Relaxed surfaces of InSbTe2 (R-3m)

Miller indices refer to the conventional cell with roughly a = 4.4 Å, c = 21.9 Å. A slab's termination, or an adsorbate's site, needn't be the most stable one. Unless it was free, the lattice is the bulk crystal's, which may come from another functional.

A (10-14) slab (5 In, 5 Sb and 10 Te atoms), relaxed in r2SCAN+rVV10:
20
Lattice="4.4425 0 0 0 8.9493 0 0 0 27.0272" pbc="T T F"
Te 0 4.594 7.198
In 2.221 2.248 7.259
Sb 2.221 6.633 7.403
Te 0 8.926 7.351
Sb 0 0.081 10.282
In 0 4.487 10.304
Te 2.221 2.242 10.397
Te 2.221 6.78 10.35
Te 0 0.082 13.475
Sb 2.221 2.269 13.514
In 2.221 6.744 13.514
Te 0 4.457 13.552
Te 2.221 2.297 16.631
In 0 0.052 16.723
Sb 0 4.458 16.745
Te 2.221 6.708 16.677
Sb 2.221 6.855 19.625
Te 0 4.562 19.677
In 2.221 2.291 19.768
Te 0 8.894 19.83

A (0001) slab (4 In, 4 Sb and 8 Te atoms), relaxed in r2SCAN+rVV10:
16
Lattice="4.4425 0 0 0 7.6946 0 0 0 29.0063" pbc="T T F"
In 0 7.684 7.263
Te 0 2.576 9.035
Te 2.221 6.396 9.076
Sb 2.221 1.305 10.633
Sb 0 5.143 10.967
Te 0 0.004 12.557
Te 2.221 3.835 12.585
In 2.221 6.47 14.433
In 0 2.507 14.573
Te 2.221 1.279 16.45
Te 0 5.142 16.421
Sb 2.221 3.834 18.039
Sb 0 7.672 18.374
Te 0 2.581 19.93
Te 2.221 6.401 19.971
In 2.221 1.293 21.744

A (10-17) slab (14 In, 14 Sb and 28 Te atoms), relaxed in r2SCAN+rVV10:
56
Lattice="8.885 0 0 -2.2212 11.5915 0 0 0 31.3776" pbc="T T F"
In -0.008 0.112 7.301
Te -0.063 9.522 7.944
Te 4.461 9.532 7.955
Sb 6.632 7.597 8.51
Sb 2.211 7.195 8.633
Te -0.012 5.253 8.874
Te 4.401 5.255 8.899
In 2.193 3.137 9.577
In 6.659 3.116 9.624
Te 4.44 0.799 10.265
Te -0.013 0.825 10.371
Sb -0.005 10.341 10.77
Sb 4.401 10.38 10.775
Te 2.2 8.159 11.386
Te 6.64 8.193 11.38
In -0.034 5.917 11.899
In 4.449 5.914 11.949
Te 2.218 3.741 12.692
Te 6.672 3.744 12.698
Sb 4.418 1.655 13.229
Sb -0.008 1.644 13.397
Te -0.017 11.133 13.845
Te 4.42 11.138 13.861
In 2.222 8.928 14.502
In 6.649 8.95 14.492
Te 0.008 6.726 15.077
Te 4.459 6.727 15.14
Sb 2.244 4.634 15.666
Sb 6.641 4.631 15.712
Te 4.426 2.538 16.238
Te -0.008 2.539 16.301
In 2.236 0.315 16.886
In 6.663 0.337 16.876
Te 2.244 9.719 17.517
Te 6.681 9.724 17.533
Sb 0.008 7.621 17.981
Sb 4.467 7.611 18.148
Te 2.213 5.522 18.679
Te 6.667 5.525 18.686
In 4.436 3.352 19.429
In 0.034 3.348 19.479
Te 2.245 1.072 19.998
Te 6.685 1.107 19.991
Sb 2.263 10.477 20.602
Sb 6.669 10.516 20.608
Te 0.013 8.44 21.007
Te 4.445 8.466 21.112
In 2.226 6.15 21.753
In 6.692 6.128 21.801
Te 0.012 4.013 22.503
Te 4.484 4.01 22.479
Sb 6.674 2.071 22.744
Sb 2.253 1.668 22.867
Te -2.158 11.335 23.434
Te 2.203 11.325 23.423
In 0.008 9.154 24.077

A (21-34) slab (8 In, 8 Sb and 16 Te atoms), relaxed in r2SCAN+rVV10:
32
Lattice="7.7688 0 0 2.5404 11.4759 0 0 0 24.2152" pbc="T T F"
Te 5.037 2.247 7.273
Te 2.684 7.987 7.254
In 9.042 10.852 7.304
Sb 3.955 5.088 7.521
Te 1.36 0.501 8.5
In 7.681 3.33 8.537
Te 6.352 6.279 8.622
Sb 4.869 9.131 8.732
Sb 3.983 1.638 9.87
In 9.053 7.456 9.873
Te 2.653 4.57 10.023
Te 7.684 10.305 10.083
In 0.067 0.066 11.273
Te 6.414 2.857 11.368
Sb 5.177 5.648 11.396
Te 3.859 8.594 11.418
Te 2.625 1.161 12.848
Te 7.721 6.9 12.797
Sb 6.403 9.846 12.819
In 1.203 3.952 12.942
Te 3.895 5.189 14.132
Te 8.927 10.924 14.192
Sb 5.056 2.38 14.345
In 2.526 8.038 14.342
Sb 6.711 6.363 15.483
Te 5.227 9.215 15.593
In 1.358 0.688 15.678
Te 7.679 3.517 15.715
Sb 7.624 10.406 16.694
Te 4.002 1.771 16.942
In 2.537 4.642 16.912
Te 8.896 7.507 16.961
